Relaxed structures: I41/amd TiO2(112) on R-3 La4Ti3O12(10-14)

2 cells of TiO2(112) on 1 of La4Ti3O12(10-14), with [1-10] along [1-210]; the film is strained by +3.7% and −1.1% in the plane and −1.5% along its normal. The learned potential PET-MAD placed the film on the substrate, for up to three pairs of terminations. DFT then relaxed up to 6 Å on each side of the interface, with the rest of the substrate held and the rest of the film rigid, and the same atoms of each slab alone.

The interface (20 La, 124 O and 47 Ti atoms), relaxed in r2SCAN+rVV10:
191
Lattice="5.5496 0 0 0 10.8004 0 0 0 51.84" pbc="T T F"
O 5.124 5.248 6.808
La 5.199 3.057 7.303
O 4.414 0.734 7.836
Ti 5.392 6.598 7.994
O 5.278 8.518 7.954
O 1.58 10.659 8.129
La 2.609 8.466 8.66
O 1.194 3.181 8.834
Ti 5.471 10.429 8.834
O 1.391 6.423 8.864
O 4.096 3.354 9.251
O 4.173 6.457 9.3
La 2.748 1.23 9.686
O 0.038 1.12 10.135
O 3.855 9.797 10.068
Ti 0.077 3.112 10.41
O 1.105 9.56 10.517
La 2.774 5.04 10.643
O 0.352 4.849 11.041
O 2.547 7.534 11.028
La 0.008 7.34 11.23
O 1.744 2.701 11.417
Ti 2.744 9.196 11.758
O 4.412 2.777 11.92
O 2.99 0.451 12.217
La 5.545 0.202 12.355
O 4.01 6.045 12.726
O 4.377 8.87 12.679
Ti 2.775 2.246 12.958
O 1.173 6.421 13.237
O 1.539 9.247 13.19
La 0 4.16 13.538
O 2.454 4.064 13.606
O 1.229 1.687 14.019
Ti 2.775 6.063 14.125
O 4.001 2.016 14.466
La 0 7.913 14.751
O 5.183 10.452 14.825
O 3.141 7.691 14.96
La 2.775 10.23 15.033
O 4.324 5.327 15.319
Ti 0 1.28 15.66
O 1.546 5.656 15.766
La 2.775 3.184 16.247
O 0.32 3.279 16.179
O 1.602 0.922 16.548
O 1.236 8.897 16.595
Ti 0 5.097 16.827
O 4.314 1.298 17.058
O 3.948 9.273 17.106
La 2.775 7.011 17.406
O 5.229 6.916 17.474
O 4.004 4.538 17.888
Ti 0 8.914 17.994
O 1.226 4.868 18.335
La 2.775 10.764 18.62
O 2.409 2.503 18.694
O 0.366 10.543 18.828
La 0 2.282 18.902
O 1.549 8.179 19.188
Ti 2.775 4.132 19.529
O 4.321 8.508 19.634
O 3.095 6.13 20.048
La 0 6.035 20.116
O 4.377 3.773 20.416
O 4.01 0.948 20.464
Ti 2.775 7.949 20.695
O 1.181 1.346 20.889
O 1.558 4.184 20.955
La 5.495 9.915 21.297
O 2.399 9.772 21.351
O 1.348 7.262 21.85
Ti 2.686 0.957 21.857
O 4.073 7.865 22.116
La 5.513 2.842 22.369
O 5.098 5.358 22.54
O 3.128 2.571 22.666
La 2.727 5.171 23.113
O 4.074 0.163 23.324
Ti 5.48 7.021 23.254
O 1.348 0.649 23.404
O 0.365 9.034 23.677
La 2.708 8.886 23.988
O 1.208 3.67 24.306
O 1.221 6.703 24.544
O 4.059 6.947 24.517
Ti 5.432 10.597 24.692
O 4.032 3.987 24.865
La 2.741 1.779 25.007
O 5.193 1.714 25.45
Ti 5.545 3.543 25.63
O 4.34 9.546 25.684
O 1.382 10.558 25.965
La 5.313 7.235 26.386
O 0.281 4.965 26.902
O 1.965 3.073 27.043
O 1.783 8.397 27.086
O 3.272 0.671 27.323
O 2.987 5.963 27.287
Ti 1.893 10.26 27.708
Ti 1.764 4.755 28.014
Ti 2.813 2.048 28.415
Ti 2.691 7.449 28.397
O 1.424 1.043 28.926
O 3.021 9.277 29.028
O 1.38 6.505 29.089
O 3.015 3.839 29.186
O 4.404 7.183 29.292
O 0.177 9.814 29.312
O 4.385 1.758 29.487
O 0.261 4.392 29.522
Ti 4.437 8.891 30.282
Ti 0.186 0.654 30.401
Ti 4.471 3.441 30.409
Ti 0.11 6.112 30.493
O 0.251 2.41 31.369
O 4.295 5.208 31.356
O 0.174 7.842 31.352
O 4.41 10.537 31.358
O 1.634 0.386 31.654
O 1.551 5.786 31.725
O 2.944 8.509 31.692
O 3.024 3.09 31.774
Ti 1.587 2.102 32.681
Ti 2.971 4.802 32.682
Ti 1.587 7.503 32.681
Ti 2.971 10.202 32.682
O 2.972 1.118 33.646
O 1.587 3.817 33.648
O 2.972 6.518 33.646
O 1.587 9.217 33.648
O 0.195 1.789 34.013
O 4.359 4.487 34.016
O 0.195 7.189 34.013
O 4.359 9.887 34.016
Ti 4.362 0.804 34.978
Ti 0.197 3.504 34.979
Ti 4.362 6.205 34.978
Ti 0.197 8.904 34.979
O 4.362 2.519 35.945
O 0.197 5.22 35.943
O 4.362 7.919 35.945
O 0.197 10.62 35.943
O 2.97 0.491 36.31
O 1.585 3.189 36.312
O 2.97 5.891 36.31
O 1.585 8.589 36.312
Ti 2.971 2.206 37.276
Ti 1.587 4.906 37.275
Ti 2.971 7.606 37.276
Ti 1.587 10.307 37.275
O 1.587 1.221 38.242
O 2.972 3.922 38.24
O 1.587 6.621 38.242
O 2.972 9.322 38.24
O 4.359 1.891 38.609
O 0.195 4.593 38.607
O 4.359 7.291 38.609
O 0.195 9.993 38.607
Ti 0.197 0.908 39.573
Ti 4.362 3.608 39.572
Ti 0.197 6.308 39.573
Ti 4.362 9.008 39.572
O 0.232 2.619 40.515
O 4.323 5.317 40.515
O 0.232 8.019 40.515
O 4.323 10.717 40.515
O 1.568 0.533 40.898
O 2.984 3.234 40.894
O 1.568 5.933 40.898
O 2.984 8.634 40.894
Ti 1.671 2.274 41.851
Ti 2.888 4.972 41.851
Ti 1.671 7.674 41.851
Ti 2.888 10.372 41.851
O 2.952 1.229 42.887
O 1.603 3.928 42.886
O 2.952 6.629 42.887
O 1.603 9.328 42.886
O 0.244 1.857 43.078
O 4.311 4.556 43.078
O 0.244 7.257 43.078
O 4.311 9.956 43.078
Ti 4.578 1.026 44.07
Ti 5.526 3.725 44.073
Ti 4.578 6.426 44.07
Ti 5.526 9.126 44.073
O 4.474 2.534 45.066
O 0.08 5.236 45.064
O 4.474 7.934 45.066
O 0.08 10.636 45.064

The strained slab of I41/amd TiO2(112) alone (64 O and 32 Ti atoms), relaxed in r2SCAN+rVV10:
96
Lattice="5.5496 0 0 0 10.8004 0 0 0 32" pbc="T T F"
O 2.844 0.424 7.055
O 1.705 3.124 7.055
O 2.844 5.824 7.055
O 1.705 8.524 7.054
Ti 2.755 1.934 8.04
Ti 1.793 4.635 8.04
Ti 2.755 7.334 8.04
Ti 1.793 10.035 8.04
O 1.541 1.118 9.048
O 3.006 3.819 9.048
O 1.54 6.519 9.048
O 3.006 9.219 9.048
O 4.379 1.74 9.231
O 0.168 4.441 9.23
O 4.378 7.141 9.231
O 0.168 9.841 9.23
Ti 0.122 0.679 10.274
Ti 4.426 3.379 10.272
Ti 0.122 6.08 10.274
Ti 4.426 8.78 10.271
O 0.202 2.43 11.231
O 4.346 5.13 11.232
O 0.203 7.831 11.231
O 4.345 10.53 11.232
O 1.547 0.349 11.607
O 2.999 3.049 11.606
O 1.548 5.749 11.606
O 2.999 8.45 11.606
Ti 1.583 2.066 12.555
Ti 2.967 4.765 12.555
Ti 1.583 7.466 12.555
Ti 2.967 10.165 12.555
O 2.967 1.082 13.52
O 1.582 3.78 13.522
O 2.967 6.482 13.52
O 1.582 9.181 13.522
O 0.19 1.753 13.886
O 4.355 4.45 13.889
O 0.19 7.153 13.886
O 4.355 9.851 13.889
Ti 4.357 0.768 14.851
Ti 0.192 3.467 14.852
Ti 4.357 6.168 14.851
Ti 0.192 8.867 14.852
O 4.357 2.482 15.819
O 0.193 5.184 15.816
O 4.357 7.883 15.819
O 0.193 10.584 15.816
O 2.965 0.455 16.183
O 1.58 3.152 16.186
O 2.965 5.855 16.183
O 1.58 8.552 16.186
Ti 2.967 2.169 17.149
Ti 1.583 4.87 17.148
Ti 2.967 7.569 17.149
Ti 1.583 10.27 17.148
O 1.582 1.184 18.115
O 2.967 3.886 18.113
O 1.582 6.585 18.115
O 2.967 9.286 18.113
O 4.355 1.854 18.482
O 0.19 4.557 18.48
O 4.355 7.254 18.482
O 0.19 9.957 18.48
Ti 0.192 0.871 19.446
Ti 4.357 3.572 19.445
Ti 0.192 6.271 19.446
Ti 4.357 8.972 19.445
O 0.228 2.582 20.388
O 4.318 5.281 20.388
O 0.228 7.982 20.388
O 4.318 10.681 20.388
O 1.563 0.496 20.771
O 2.98 3.198 20.767
O 1.563 5.896 20.771
O 2.98 8.598 20.767
Ti 1.666 2.237 21.724
Ti 2.883 4.936 21.724
Ti 1.666 7.637 21.724
Ti 2.883 10.336 21.724
O 2.948 1.192 22.761
O 1.599 3.892 22.759
O 2.948 6.593 22.761
O 1.599 9.292 22.759
O 0.239 1.821 22.951
O 4.307 4.519 22.951
O 0.239 7.221 22.951
O 4.307 9.919 22.951
Ti 4.574 0.989 23.944
Ti 5.521 3.689 23.946
Ti 4.574 6.389 23.944
Ti 5.521 9.089 23.946
O 4.469 2.498 24.939
O 0.076 5.2 24.937
O 4.469 7.898 24.939
O 0.076 10.6 24.937

The interface (20 La, 124 O and 47 Ti atoms), relaxed in r2SCAN+rVV10:
191
Lattice="5.5496 0 0 0 10.8004 0 0 0 51.84" pbc="T T F"
O 0.248 5.388 6.563
O 3.499 6.895 6.843
La 2.281 4.884 7.233
Ti 5.168 6.651 7.716
O 5.436 8.558 8.115
O 1.618 10.687 8.131
La 2.636 8.349 8.449
O 1.369 6.355 8.727
O 1.364 3.321 8.791
O 3.977 3.528 9.137
Ti 0.116 10.243 9.057
O 4.219 6.295 9.258
La 2.8 1.381 9.626
O 5.262 1.197 9.702
O 3.785 9.83 9.931
Ti 0.018 3.215 9.992
O 1.006 9.719 10.534
La 2.8 4.988 10.772
O 2.484 7.594 10.877
O 0.377 4.798 10.984
La 0.034 7.266 11.032
O 1.51 2.439 11.353
O 4.236 2.857 11.736
Ti 2.813 9.216 11.669
O 3.073 0.432 12.176
La 5.547 0.335 12.285
O 4.377 8.87 12.55
O 4.01 6.045 12.597
Ti 2.775 2.246 12.829
O 1.173 6.421 13.108
O 1.539 9.247 13.061
La 0 4.16 13.409
O 2.454 4.064 13.476
O 1.229 1.687 13.89
Ti 2.775 6.063 13.996
O 4.001 2.016 14.337
La 0 7.913 14.622
O 5.183 10.452 14.696
O 3.141 7.691 14.831
La 2.775 10.23 14.904
O 4.324 5.327 15.19
Ti 0 1.28 15.531
O 1.546 5.656 15.636
La 2.775 3.184 16.118
O 0.32 3.279 16.05
O 1.602 0.922 16.419
O 1.236 8.897 16.466
Ti 0 5.097 16.698
O 4.314 1.298 16.929
O 3.948 9.273 16.977
O 5.229 6.916 17.345
La 2.775 7.011 17.277
O 4.004 4.538 17.759
Ti 0 8.914 17.865
O 1.226 4.868 18.206
La 2.775 10.764 18.491
O 2.409 2.503 18.565
O 0.366 10.543 18.699
La 0 2.282 18.773
O 1.549 8.179 19.059
Ti 2.775 4.132 19.399
O 4.321 8.508 19.505
O 3.095 6.13 19.919
La 0 6.035 19.987
O 4.01 0.948 20.335
O 4.377 3.773 20.287
Ti 2.775 7.949 20.566
O 1.542 4.157 20.793
O 1.166 1.328 20.928
La 0.012 9.847 21.114
O 2.49 9.759 21.239
O 1.297 7.328 21.628
Ti 2.766 0.994 21.752
O 4.038 7.712 22.017
La 0.007 2.902 22.468
O 5.19 5.359 22.456
O 3.082 2.612 22.575
La 2.783 5.199 22.552
O 4.524 0.418 22.858
Ti 5.549 7.013 23.358
O 1.787 0.373 23.51
O 0.309 9.009 23.621
La 2.784 8.863 23.764
O 1.622 6.693 24.192
Ti 5.454 10.751 24.346
O 1.408 3.95 24.353
O 4.214 6.982 24.548
O 4.205 3.839 24.715
O 0.074 1.714 25.098
La 2.874 1.769 25.091
O 3.986 10.32 25.299
Ti 0.174 3.618 25.716
La 2.96 5.527 25.936
O 5.358 5.333 26.579
O 2.209 3.312 26.764
O 1.601 0.745 27.333
O 0.572 8.901 27.376
O 5.441 3.179 27.636
O 1.873 6.247 27.783
Ti 1.549 2.382 28.265
Ti 0.224 5.028 28.384
Ti 0.49 10.444 28.397
Ti 1.408 7.773 28.606
O 0.021 6.867 29.297
O 0.32 1.39 29.408
O 1.525 4.126 29.365
O 3.076 2.152 29.547
O 4.237 4.878 29.549
O 1.602 9.617 29.508
O 4.353 10.239 29.518
O 2.984 7.592 29.754
Ti 4.449 1.164 30.57
Ti 2.981 3.764 30.581
Ti 4.277 6.519 30.695
Ti 3.138 9.31 30.685
O 4.42 2.872 31.542
O 3.046 0.188 31.594
O 2.984 5.532 31.6
O 4.455 8.289 31.595
O 0.219 0.8 31.986
O 1.648 3.484 31.971
O 0.211 6.197 31.953
O 1.677 8.904 32.019
Ti 0.244 2.521 32.925
Ti 1.628 5.221 32.926
Ti 0.244 7.921 32.925
Ti 1.628 10.621 32.926
O 1.629 1.537 33.89
O 0.244 4.236 33.892
O 1.629 6.937 33.89
O 0.244 9.636 33.892
O 4.401 2.208 34.256
O 3.016 4.905 34.259
O 4.401 7.608 34.256
O 3.016 10.306 34.259
Ti 3.019 1.223 35.222
Ti 4.403 3.922 35.222
Ti 3.019 6.623 35.222
Ti 4.403 9.323 35.222
O 4.404 0.239 36.187
O 3.018 2.938 36.189
O 4.404 5.639 36.187
O 3.018 8.338 36.189
O 1.626 0.91 36.553
O 0.241 3.607 36.556
O 1.626 6.31 36.553
O 0.241 9.008 36.556
Ti 1.628 2.624 37.519
Ti 0.244 5.325 37.519
Ti 1.628 8.025 37.519
Ti 0.244 10.725 37.519
O 0.244 1.639 38.486
O 1.629 4.341 38.483
O 0.244 7.04 38.486
O 1.629 9.741 38.483
O 4.401 5.012 38.85
O 4.401 10.412 38.85
O 3.016 2.309 38.853
O 3.016 7.71 38.853
Ti 4.403 1.326 39.816
Ti 3.019 4.027 39.815
Ti 4.403 6.726 39.816
Ti 3.019 9.427 39.815
O 2.979 0.336 40.758
O 4.439 3.037 40.758
O 2.979 5.736 40.758
O 4.439 8.438 40.758
O 0.225 0.952 41.141
O 1.641 3.653 41.138
O 0.225 6.352 41.141
O 1.641 9.053 41.138
Ti 0.327 2.692 42.094
Ti 1.544 5.391 42.094
Ti 0.327 8.092 42.094
Ti 1.544 10.791 42.094
O 1.609 1.647 43.131
O 0.26 4.347 43.13
O 1.609 7.048 43.131
O 0.26 9.747 43.13
O 4.45 2.276 43.321
O 2.968 4.974 43.322
O 4.45 7.676 43.321
O 2.968 10.374 43.322
Ti 3.235 1.444 44.314
Ti 4.183 4.144 44.316
Ti 3.235 6.845 44.314
Ti 4.183 9.544 44.316
O 4.287 0.255 45.307
O 3.131 2.953 45.309
O 4.287 5.655 45.307
O 3.131 8.353 45.309
